Relaxed surfaces of Ba4Ir (I41/amd)

Miller indices refer to the conventional cell with roughly a = 10.0 Å, c = 9.8 Å. A slab's termination, or an adsorbate's site, needn't be the most stable one. Unless it was free, the lattice is the bulk crystal's, which may come from another functional.

A (101) slab (16 Ba and 4 Ir atoms), relaxed in RPBE with the first 10 atoms held:
20
Lattice="8.7431 0 0 -2.8221 8.2751 0 0 0 27.8646" pbc="T T F"
Ir 5.008 5.801 11.267
Ba 3.665 3.118 11.747
Ba -1.629 7.937 11.747
Ba -0.706 3.633 12.04
Ba 2.902 7.307 12.856
Ba 5.564 5.402 15.008
Ba 3.252 0.801 15.824
Ba 7.623 1.317 16.117
Ba 1.353 4.772 16.117
Ir 3.458 6.909 16.598
Ba 2.728 1.176 7.899
Ba 6.15 4.983 8.645
Ba 7.348 0.713 9.007
Ba 1.835 5.227 9.007
Ir 1.022 2.397 9.912
Ir 1.524 2.038 17.953
Ba 3.94 3.722 18.857
Ba -2.112 7.482 18.857
Ba 2.316 7.726 19.22
Ba -0.183 3.259 19.966

A (101) slab with H added as an adsorbate (16 Ba, 1 H and 4 Ir atoms), relaxed in RPBE with the first 10 atoms held:
21
Lattice="8.7431 0 0 -2.8221 8.2751 0 0 0 27.8646" pbc="T T F"
Ba 2.728 1.176 6.649
Ba 6.15 4.983 7.395
Ba 7.348 0.713 7.757
Ba 1.835 5.227 7.757
Ir 1.022 2.397 8.662
Ir 5.008 5.801 10.017
Ba 3.665 3.118 10.497
Ba -1.629 7.937 10.497
Ba -0.706 3.633 10.79
Ba 2.902 7.307 11.606
Ba 5.649 5.342 13.972
Ba 3.042 0.954 14.618
Ba 7.508 1.231 15.15
Ba 1.396 4.911 15.154
Ir 3.924 6.577 16.161
Ir 1.638 1.957 16.977
Ba 4.069 3.813 17.805
Ba -2.15 7.332 17.799
H 2.574 1.288 18.211
Ba 2.253 7.775 18.341
Ba -0.091 3.189 18.931

A (101) slab with CO added as an adsorbate (16 Ba, 1 C, 4 Ir and 1 O atoms), relaxed in RPBE with the first 10 atoms held:
22
Lattice="8.7431 0 0 -2.8221 8.2751 0 0 0 27.8646" pbc="T T F"
Ba 2.728 1.176 6.649
Ba 6.15 4.983 7.395
Ba 7.348 0.713 7.757
Ba 1.835 5.227 7.757
Ir 1.022 2.397 8.662
Ir 5.008 5.801 10.017
Ba 3.665 3.118 10.497
Ba -1.629 7.937 10.497
Ba -0.706 3.633 10.79
Ba 2.902 7.307 11.606
Ba 5.643 5.346 13.904
Ba 3.14 0.881 14.72
Ba 7.426 1.229 15.146
Ba 1.372 4.988 15.146
Ir 3.918 6.58 16.057
Ir 1.466 2.079 16.872
Ba 4.131 3.88 17.765
Ba -2.2 7.25 17.765
C 2.72 1.182 17.949
Ba 2.315 7.727 18.496
Ba -0.099 3.199 19.027
O 2.99 0.989 19.168

A (101) slab with CO added as an adsorbate (16 Ba, 1 C, 4 Ir and 1 O atoms), relaxed in RPBE with the first 10 atoms held:
22
Lattice="8.7431 0 0 -2.8221 8.2751 0 0 0 27.8646" pbc="T T F"
Ba 2.728 1.176 6.649
Ba 6.15 4.983 7.395
Ba 7.348 0.713 7.757
Ba 1.835 5.227 7.757
Ir 1.022 2.397 8.662
Ir 5.008 5.801 10.017
Ba 3.665 3.118 10.497
Ba -1.629 7.937 10.497
Ba -0.706 3.633 10.79
Ba 2.902 7.307 11.606
Ba 5.626 5.358 13.858
Ba 3.176 0.852 14.654
Ba 7.553 1.271 15.106
Ba 1.374 4.848 15.107
Ir 3.823 6.647 15.954
Ir 1.795 1.843 17.29
Ba 4.133 3.934 17.719
Ba -2.253 7.23 17.718
Ba 2.21 7.799 18.345
C 2.501 1.337 18.907
Ba -0.168 3.248 19.01
O 3.047 0.947 19.928

A (101) slab (16 Ba and 4 Ir atoms), relaxed in RPBE with the first 10 atoms held:
20
Lattice="8.7431 0 0 -2.8221 8.2751 0 0 0 27.8646" pbc="T T F"
Ba 2.728 1.176 6.649
Ba 6.15 4.983 7.395
Ba 7.348 0.713 7.757
Ba 1.835 5.227 7.757
Ir 1.022 2.397 8.662
Ir 5.008 5.801 10.017
Ba 3.665 3.118 10.497
Ba -1.629 7.937 10.497
Ba -0.706 3.633 10.79
Ba 2.902 7.307 11.606
Ba 5.663 5.329 14.034
Ba 3.078 0.934 14.614
Ba 7.541 1.222 15.188
Ba 1.414 4.888 15.194
Ir 4.005 6.522 16.277
Ir 1.45 2.093 16.796
Ba 4.047 3.702 17.822
Ba -2.052 7.387 17.817
Ba 2.409 7.67 18.434
Ba -0.105 3.197 18.954

A (101) slab with CH3 added as an adsorbate (16 Ba, 1 C, 3 H and 4 Ir atoms), relaxed in RPBE with the first 10 atoms held:
24
Lattice="8.7431 0 0 -2.8221 8.2751 0 0 0 27.8646" pbc="T T F"
Ba 2.728 1.176 6.649
Ba 6.15 4.983 7.395
Ba 7.348 0.713 7.757
Ba 1.835 5.227 7.757
Ir 1.022 2.397 8.662
Ir 5.008 5.801 10.017
Ba 3.665 3.118 10.497
Ba -1.629 7.937 10.497
Ba -0.706 3.633 10.79
Ba 2.902 7.307 11.606
Ba 5.658 5.335 13.974
Ba 3.08 0.924 14.632
Ba 7.598 1.245 15.126
Ba 1.412 4.819 15.126
Ir 3.907 6.588 16.125
Ir 1.472 2.075 16.731
Ba 4.102 3.876 17.849
Ba -2.206 7.278 17.849
Ba 2.261 7.766 18.248
Ba -0.315 3.353 18.86
C 6.148 4.985 19.903
H 5.254 5.624 20.105
H 5.937 4.058 20.487
H -1.786 5.483 20.487

A (101) slab with H added as an adsorbate (16 Ba, 1 H and 4 Ir atoms), relaxed in RPBE with the first 14 atoms held:
21
Lattice="8.7431 0 0 -2.8221 8.2751 0 0 0 27.8646" pbc="T T F"
Ba 2.728 1.176 6.649
Ba 6.15 4.983 7.395
Ba 7.348 0.713 7.757
Ba 1.835 5.227 7.757
Ir 1.022 2.397 8.662
Ir 5.008 5.801 10.017
Ba 3.665 3.118 10.497
Ba -1.629 7.937 10.497
Ba -0.706 3.633 10.79
Ba 2.902 7.307 11.606
Ba 5.564 5.402 13.758
Ba 3.252 0.801 14.574
Ba 7.623 1.317 14.867
Ba 1.353 4.772 14.867
Ir 3.73 6.712 15.772
Ir 1.759 1.867 16.867
Ba 4.041 3.874 17.557
Ba -2.231 7.329 17.557
Ba 2.185 7.813 18.108
H 2.587 1.237 18.185
Ba -0.052 3.163 18.72

A (101) slab (16 Ba and 4 Ir atoms), relaxed in RPBE with the first 14 atoms held:
20
Lattice="8.7431 0 0 -2.8221 8.2751 0 0 0 27.8646" pbc="T T F"
Ba 2.728 1.176 6.649
Ba 6.15 4.983 7.395
Ba 7.348 0.713 7.757
Ba 1.835 5.227 7.757
Ir 1.022 2.397 8.662
Ir 5.008 5.801 10.017
Ba 3.665 3.118 10.497
Ba -1.629 7.937 10.497
Ba -0.706 3.633 10.79
Ba 2.902 7.307 11.606
Ba 5.564 5.402 13.758
Ba 3.252 0.801 14.574
Ba 7.623 1.317 14.867
Ba 1.353 4.772 14.867
Ir 3.78 6.679 15.842
Ir 1.498 2.056 16.62
Ba 3.986 3.814 17.553
Ba -2.183 7.409 17.552
Ba 2.294 7.744 18.138
Ba -0.128 3.218 18.709

A (101) slab with OH added as an adsorbate (16 Ba, 1 H, 4 Ir and 1 O atoms), relaxed in RPBE with the first 14 atoms held:
22
Lattice="8.7431 0 0 -2.8221 8.2751 0 0 0 27.8646" pbc="T T F"
Ba 2.728 1.176 6.649
Ba 6.15 4.983 7.395
Ba 7.348 0.713 7.757
Ba 1.835 5.227 7.757
Ir 1.022 2.397 8.662
Ir 5.008 5.801 10.017
Ba 3.665 3.118 10.497
Ba -1.629 7.937 10.497
Ba -0.706 3.633 10.79
Ba 2.902 7.307 11.606
Ba 5.564 5.402 13.758
Ba 3.252 0.801 14.574
Ba 7.623 1.317 14.867
Ba 1.353 4.772 14.867
Ir 3.775 6.691 15.835
Ir 1.487 2.087 16.553
Ba 3.938 3.851 17.54
Ba -2.201 7.43 17.655
Ba 2.543 7.864 18.277
Ba -0.222 2.961 18.784
O 7.713 0.447 19.376
H 7.789 0.204 20.315

A (101) slab (16 Ba and 4 Ir atoms), relaxed in r2SCAN with the first 10 atoms held:
20
Lattice="8.5636 0 0 -2.7706 8.1031 0 0 0 27.6855" pbc="T T F"
Ir 4.911 5.672 11.231
Ba 3.573 3.032 11.687
Ba -1.587 7.793 11.687
Ba -0.709 3.568 11.992
Ba 2.846 7.149 12.821
Ba 5.465 5.276 14.865
Ba 3.228 0.753 15.693
Ba 7.51 1.29 15.998
Ba 1.335 4.632 15.998
Ir 3.4 6.753 16.455
Ba 2.604 1.2 7.854
Ba 6.178 4.767 8.661
Ba 7.173 0.588 9.046
Ba 1.89 5.178 9.046
Ir 0.903 2.416 9.835
Ir 1.616 1.906 17.851
Ba 3.91 3.734 18.64
Ba -2.142 7.247 18.64
Ba 2.134 7.658 19.025
Ba -0.085 3.122 19.832

A (001) slab (24 Ba and 6 Ir atoms), relaxed in r2SCAN+rVV10 with the first 10 atoms held:
30
Lattice="9.8875 0 0 0 9.8875 0 0 0 29.0429" pbc="T T F"
Ba 0 5.394 12.69
Ba 0 9.437 12.69
Ir 0 2.472 13.324
Ba 2.922 2.472 13.958
Ba 6.965 2.472 13.958
Ba 2.922 7.416 15.085
Ba 6.965 7.416 15.085
Ir 0 7.416 15.719
Ba 0 0.45 16.353
Ba 0 4.494 16.353
Ba 4.944 0.259 7.81
Ba 4.944 4.685 7.81
Ba 2.085 7.416 9.181
Ba 7.802 7.416 9.181
Ir 4.944 7.416 9.318
Ba 1.995 2.472 10.099
Ba 7.893 2.472 10.099
Ir 4.944 2.472 10.22
Ba 4.944 5.297 11.591
Ba 4.944 9.534 11.591
Ba 4.944 0.353 17.452
Ba 4.944 4.59 17.452
Ir 4.944 7.416 18.823
Ba 1.995 7.416 18.944
Ba 7.893 7.416 18.944
Ir 4.944 2.472 19.725
Ba 2.085 2.472 19.862
Ba 7.802 2.472 19.862
Ba 4.944 5.202 21.233
Ba 4.944 9.629 21.233

A (101) slab (16 Ba and 4 Ir atoms), relaxed in r2SCAN+rVV10 with the first 10 atoms held:
20
Lattice="8.4749 0 0 -2.7072 8.0309 0 0 0 27.5559" pbc="T T F"
Ir 4.826 5.664 11.198
Ba 3.48 3.033 11.653
Ba -1.586 7.78 11.653
Ba -0.758 3.588 11.967
Ba 2.763 7.146 12.776
Ba 5.359 5.282 14.78
Ba 3.111 0.809 15.589
Ba 7.349 1.363 15.903
Ba 1.233 4.647 15.903
Ir 3.296 6.763 16.358
Ba 2.496 1.25 7.806
Ba 6.144 4.717 8.641
Ba 7.017 0.59 9.035
Ba 1.859 5.209 9.035
Ir 0.774 2.487 9.764
Ir 1.58 1.909 17.792
Ba 3.812 3.806 18.521
Ba -2.213 7.219 18.521
Ba 1.977 7.71 18.915
Ba -0.143 3.146 19.75

A (100) slab (24 Ba and 6 Ir atoms), relaxed in r2SCAN+rVV10 with the first 14 atoms held:
30
Lattice="9.5798 0 0 0 9.8875 0 0 0 31.5316" pbc="T T F"
Ba 0.563 2.472 12.844
Ba 9.016 7.416 12.844
Ba 4.227 2.472 13.744
Ba 5.353 7.416 13.744
Ba 7.748 0.45 15.766
Ir 1.197 2.472 15.766
Ba 7.748 4.494 15.766
Ba 1.832 5.394 15.766
Ir 8.382 7.416 15.766
Ba 1.832 9.437 15.766
Ba 4.227 2.472 17.788
Ba 5.353 7.416 17.788
Ba 0.563 2.472 18.688
Ba 9.016 7.416 18.688
Ba 4.133 2.472 7.913
Ba 5.447 7.416 7.913
Ba 6.673 0.342 10.755
Ir 4.265 2.472 10.763
Ba 6.673 4.602 10.755
Ba 2.907 5.285 10.755
Ir 5.314 7.416 10.763
Ba 2.907 9.546 10.755
Ba 6.673 0.342 20.777
Ir 4.265 2.472 20.769
Ba 6.673 4.602 20.777
Ba 2.907 5.285 20.777
Ir 5.314 7.416 20.769
Ba 2.907 9.546 20.777
Ba 4.133 2.472 23.619
Ba 5.447 7.416 23.619

A (112) slab (24 Ba and 6 Ir atoms), relaxed in r2SCAN+rVV10:
30
Lattice="8.4749 0 0 0 13.9831 0 0 0 27.0848" pbc="T T F"
Ba 4.785 0.465 7.948
Ba 0.548 13.518 7.948
Ba 0.777 3.713 8.644
Ba 5.014 10.27 8.644
Ir 7.566 1.623 9.779
Ir 3.329 12.36 9.779
Ba 5.406 3.748 10.25
Ba 1.169 10.235 10.25
Ba 1.92 0.485 11.344
Ba 6.158 13.498 11.344
Ba 3.083 6.629 11.84
Ba 7.321 7.354 11.84
Ba 8.047 3.209 12.805
Ba 3.809 10.774 12.805
Ir 6.003 5.284 13.542
Ir 1.765 8.699 13.542
Ba 3.959 3.209 14.28
Ba 8.196 10.774 14.28
Ba 0.447 6.629 15.245
Ba 4.685 7.354 15.245
Ba 1.61 0.485 15.74
Ba 5.848 13.498 15.74
Ba 6.599 3.748 16.834
Ba 2.362 10.235 16.834
Ir 4.439 1.623 17.305
Ir 0.202 12.36 17.305
Ba 2.754 3.713 18.441
Ba 6.991 10.27 18.441
Ba 7.22 0.465 19.136
Ba 2.983 13.518 19.136

A (211) slab (24 Ba and 6 Ir atoms), relaxed in r2SCAN+rVV10 with the first 12 atoms held:
30
Lattice="8.4749 0 0 -0.3535 13.7626 0 0 0 27.0403" pbc="T T F"
Ba -0.233 11.815 11.111
Ba 5.647 9.199 11.915
Ba 2.111 2.008 12.098
Ba 6.349 2.331 12.646
Ba 1.298 8.088 12.57
Ir 0.765 4.514 13.018
Ir 7.71 9.693 14.022
Ba 2.126 11.876 14.394
Ba 7.177 6.119 14.471
Ba 6.364 12.199 14.943
Ba 2.828 5.008 15.126
Ba 0.233 2.392 15.93
Ba 7.418 9.347 7.942
Ba 2.921 1.953 7.987
Ba 6.832 0.481 8.348
Ba 3.405 10.299 8.282
Ir 5.9 11.258 9.448
Ir 4.76 2.327 10.146
Ba 7.909 4.781 10.222
Ba 3.712 5.145 10.66
Ba 4.102 13.063 11.018
Ba 4.373 1.144 16.023
Ba 4.763 9.062 16.38
Ba 0.566 9.426 16.818
Ir 3.715 11.88 16.894
Ir 2.575 2.949 17.592
Ba 1.643 13.726 18.692
Ba 5.07 3.908 18.758
Ba 1.057 4.86 19.098
Ba 5.553 12.254 19.053

A (301) slab (32 Ba and 8 Ir atoms), relaxed in r2SCAN+rVV10 with the first 20 atoms held:
40
Lattice="9.8875 0 0 -4.9438 15.1963 0 0 0 31.0424" pbc="T T F"
Ba 0.45 4.949 13.367
Ba 4.494 4.949 13.367
Ba -2.472 13.759 13.426
Ir 7.416 4.349 13.573
Ba 2.472 12.693 13.793
Ba 2.472 8.936 14.133
Ir 2.472 2.084 14.353
Ba -2.472 7.871 14.5
Ba -0.45 1.485 14.559
Ba 5.394 1.485 14.559
Ba 7.416 4.7 16.543
Ba -0.45 11.086 16.484
Ba 5.394 11.086 16.484
Ir 2.472 10.487 16.69
Ba 2.472 3.635 16.909
Ba -2.472 15.074 17.25
Ir -2.472 8.222 17.469
Ba 2.472 14.009 17.616
Ba 0.45 7.622 17.675
Ba 4.494 7.622 17.675
Ba -2.472 11.77 7.941
Ba 2.472 10.606 8.371
Ba 0.336 13.994 10.214
Ba 4.607 13.994 10.214
Ir -2.472 12.659 10.633
Ba 7.416 3.196 10.987
Ir 2.472 11.733 10.996
Ba 2.472 1.889 11.341
Ba -0.337 10.427 11.445
Ba 5.281 10.427 11.445
Ba -0.337 2.144 19.597
Ba 5.281 2.144 19.597
Ba 2.472 10.682 19.702
Ir 2.472 0.838 20.046
Ba -2.472 9.375 20.056
Ir 2.472 15.109 20.41
Ba -0.336 13.774 20.829
Ba 5.28 13.774 20.829
Ba 2.472 1.965 22.671
Ba 7.416 0.801 23.102

A (213) slab (32 Ba and 8 Ir atoms), relaxed in r2SCAN+rVV10 with the first 14 atoms held:
40
Lattice="8.4749 0 0 -2.7072 21.3436 0 0 0 27.0076" pbc="T T F"
Ir 3.296 10.561 11.886
Ba 1.233 8.411 12.137
Ba 1.121 16.146 12.282
Ir -0.942 13.996 12.533
Ba 3.111 4.676 13.078
Ba 7.349 5.302 13.195
Ba 8.066 1.047 13.459
Ba 5.47 15.907 13.549
Ba 6.187 11.652 13.812
Ba 1.949 12.278 13.93
Ir 6.003 2.958 14.475
Ba 3.94 0.808 14.726
Ba 3.828 8.543 14.871
Ir 1.765 6.394 15.122
Ba -2.166 19.787 7.952
Ba 2.368 16.506 8.078
Ba 2.079 20.714 8.136
Ba 0.834 2.406 9.457
Ir 0.655 18.311 9.541
Ba -1.471 16.127 9.617
Ir 7.598 0.133 10.145
Ba 0.488 12.182 10.386
Ba 5.073 8.715 10.573
Ba 4.614 12.911 10.578
Ba 5.471 2.154 10.997
Ba 3.455 19.124 11.28
Ba -0.778 20.068 11.448
Ba 3.132 18.23 15.56
Ba -1.102 19.174 15.727
Ba -0.41 14.8 16.011
Ba 0.447 4.044 16.43
Ba -0.012 8.239 16.435
Ba 4.573 4.772 16.622
Ir 5.938 16.821 16.863
Ba 6.532 0.827 17.39
Ir 1.698 19.986 17.467
Ba 4.227 14.548 17.55
Ba 2.693 0.448 18.929
Ba 0.274 17.584 18.871
Ba 4.52 18.511 19.056

A (103) slab (32 Ba and 8 Ir atoms), relaxed in r2SCAN+rVV10 with the first 12 atoms held:
40
Lattice="9.8875 0 0 -4.9438 15.5856 0 0 0 28.402" pbc="T T F"
Ba -2.472 9.688 12.32
Ba 7.416 0.01 13.044
Ir -2.472 12.273 13.821
Ba 0.45 7.028 13.977
Ba 4.494 7.028 13.977
Ba -2.472 15.249 14.116
Ba 7.416 3.857 14.286
Ba 0.45 12.079 14.425
Ba 4.494 12.079 14.425
Ir 7.416 6.833 14.581
Ba 2.472 3.511 15.358
Ba -2.472 9.419 16.082
Ba -0.242 3.66 7.714
Ba 5.185 3.66 7.714
Ba 2.472 0.482 8.103
Ba 7.416 0.119 8.944
Ir 2.472 3.185 9.157
Ir 7.416 2.927 9.953
Ba 2.472 5.943 9.991
Ba 7.416 5.812 10.779
Ba 2.472 10.183 11.049
Ba -0.377 13.208 10.96
Ba 5.321 13.208 10.96
Ba 0.33 2.499 11.305
Ba 4.614 2.499 11.305
Ir 2.472 12.928 11.955
Ir 2.472 6.178 16.447
Ba 5.273 1.022 17.097
Ba 9.558 1.022 17.097
Ba -0.377 5.898 17.442
Ba 5.321 5.898 17.442
Ba 2.472 8.923 17.353
Ba -2.472 13.295 17.623
Ir 2.472 0.594 18.449
Ba 2.472 13.163 18.411
Ir 7.416 0.336 19.245
Ba 2.472 3.401 19.458
Ba 7.416 3.039 20.299
Ba -4.702 15.447 20.688
Ba -0.242 15.447 20.688
